Relaxed point defects in Pt2Si3 (P63/mmc)

Each is one defect in a periodic cell, named by the atoms that it adds and removes. Nearby atoms may have rearranged, and its site needn't be the most stable one. Unless it was free, the lattice is the bulk crystal's, which may come from another functional.

Sc in place of one Pt atom (Pt27ScSi42), relaxed in r2SCAN:
70
Lattice="-9.7744 3.3859 0 1.9549 -10.1578 0 0 0 12.011" pbc="T T T"
Si -7.851 -2.174 0.465
Si -6.009 -5.827 0.674
Si 0.058 -9.157 0.777
Si -2.105 -5.759 0.832
Si 0.004 -2.48 0.758
Si -3.905 -2.385 0.771
Si -5.864 0.972 0.781
Pt -0.049 -4.845 1.624
Pt -5.91 -1.365 1.612
Pt -7.83 2.016 1.617
Pt -1.978 -8.097 1.683
Pt -4.122 -4.679 1.655
Pt -1.922 -1.379 1.66
Sc -7.776 -4.29 1.857
Si -3.893 -0.125 2.834
Si -1.899 -3.514 2.918
Si -3.929 -6.837 2.951
Si -7.764 0.017 3.121
Si -0.014 -0.023 3.088
Si -0.071 -6.663 3.384
Si -5.713 -3.322 3.361
Pt 0.076 -4.338 4.339
Pt -5.795 -1.025 4.334
Pt -7.811 2.361 4.331
Pt -1.99 -7.703 4.42
Pt -7.794 -4.443 4.411
Pt -3.759 -4.421 4.371
Pt -2.013 -0.941 4.361
Si -5.794 -5.572 5.229
Si -7.776 -2.191 5.196
Si -3.869 -2.198 5.245
Si -0.04 -2.106 5.182
Si -5.85 1.21 5.22
Si -0.02 -8.912 5.275
Si -1.85 -5.52 5.301
Si -7.795 2.177 6.724
Si -1.948 -7.926 6.83
Si -7.764 -4.652 6.839
Si -3.841 -4.574 6.805
Si 0.075 -4.51 6.763
Si -5.839 -1.155 6.753
Si -1.977 -1.173 6.771
Pt -5.758 -5.803 7.633
Pt -7.773 -2.379 7.557
Pt 0.006 -2.279 7.615
Pt 0 -9.132 7.681
Pt -1.846 -5.675 7.706
Pt -3.932 -2.332 7.661
Pt -5.855 1.055 7.659
Si -7.83 0.079 8.841
Si -7.813 -6.762 8.97
Si -3.878 -6.762 9.03
Si 0.044 -6.728 9.013
Si -1.955 -3.371 8.998
Si -5.889 -3.34 8.998
Si -3.902 0.019 9.049
Pt -7.852 -1.981 10.168
Pt -5.964 -5.479 10.281
Pt -0.034 -2.161 10.34
Pt -0.005 -8.866 10.354
Pt -2.067 -5.57 10.416
Pt -3.872 -2.171 10.375
Pt -5.832 1.24 10.375
Si -0.087 -4.475 11.19
Si -5.839 -1.073 11.179
Si -7.833 2.317 11.188
Si -1.943 -7.847 11.291
Si -4.015 -4.474 11.256
Si -7.851 -4.357 11.274
Si -1.943 -1.038 11.253

Sc in place of one Si atom (Pt28ScSi41), relaxed in r2SCAN:
70
Lattice="-9.7744 3.3859 0 1.9549 -10.1578 0 0 0 12.011" pbc="T T T"
Si -3.978 -2.321 0.739
Si -7.836 -2.159 0.74
Si -5.767 1.102 0.74
Si 0.054 -9.056 0.8
Si -5.913 -5.671 0.801
Si -1.952 -5.64 0.779
Si 0.004 -2.196 0.8
Pt -1.905 -7.9 1.649
Pt -3.934 -4.551 1.649
Pt -0.016 -4.47 1.649
Pt -7.819 -4.38 1.625
Pt -2.065 -1.194 1.624
Pt -7.7 2.195 1.624
Pt -5.86 -1.126 1.654
Sc -7.816 -6.77 3.004
Si -3.904 -6.807 3.006
Si 0.035 -6.75 3.008
Si -5.876 -3.407 3.004
Si -1.985 -3.368 3.005
Si -7.83 0.027 3.005
Si -3.879 0.001 3.005
Pt -1.902 -7.903 4.359
Pt -3.932 -4.554 4.358
Pt -0.019 -4.471 4.358
Pt -7.815 -4.38 4.385
Pt -2.066 -1.194 4.383
Pt -5.863 -1.126 4.352
Pt -7.7 2.195 4.384
Si 0.057 -9.056 5.208
Si -5.911 -5.672 5.209
Si -1.951 -5.642 5.23
Si 0.003 -2.196 5.207
Si -3.98 -2.322 5.266
Si -7.838 -2.159 5.268
Si -5.767 1.101 5.268
Si -1.909 -7.896 6.775
Si -3.924 -4.553 6.775
Si -7.818 -4.464 6.786
Si -0.023 -4.477 6.775
Si -1.995 -1.154 6.783
Si -5.862 -1.128 6.788
Si -7.773 2.235 6.785
Pt 0.029 -9.043 7.646
Pt -5.886 -5.658 7.647
Pt 0 -2.226 7.645
Pt -1.952 -5.643 7.654
Pt -3.938 -2.296 7.666
Pt -7.837 -2.21 7.668
Pt -5.813 1.123 7.668
Si -7.816 -6.77 9.009
Si -3.913 -6.772 9.01
Si 0.009 -6.775 9.01
Si -5.912 -3.401 9.009
Si -1.95 -3.377 9.008
Si -3.866 -0.033 9.009
Si -7.806 0.055 9.01
Pt 0.031 -9.039 10.374
Pt -5.886 -5.657 10.374
Pt -1.951 -5.64 10.365
Pt -3.935 -2.294 10.35
Pt -7.834 -2.209 10.351
Pt 0.004 -2.225 10.373
Pt -5.81 1.126 10.351
Si -1.907 -7.893 11.244
Si -3.924 -4.552 11.243
Si -7.817 -4.462 11.235
Si -0.021 -4.476 11.244
Si -1.993 -1.152 11.234
Si -5.86 -1.126 11.229
Si -7.771 2.236 11.235
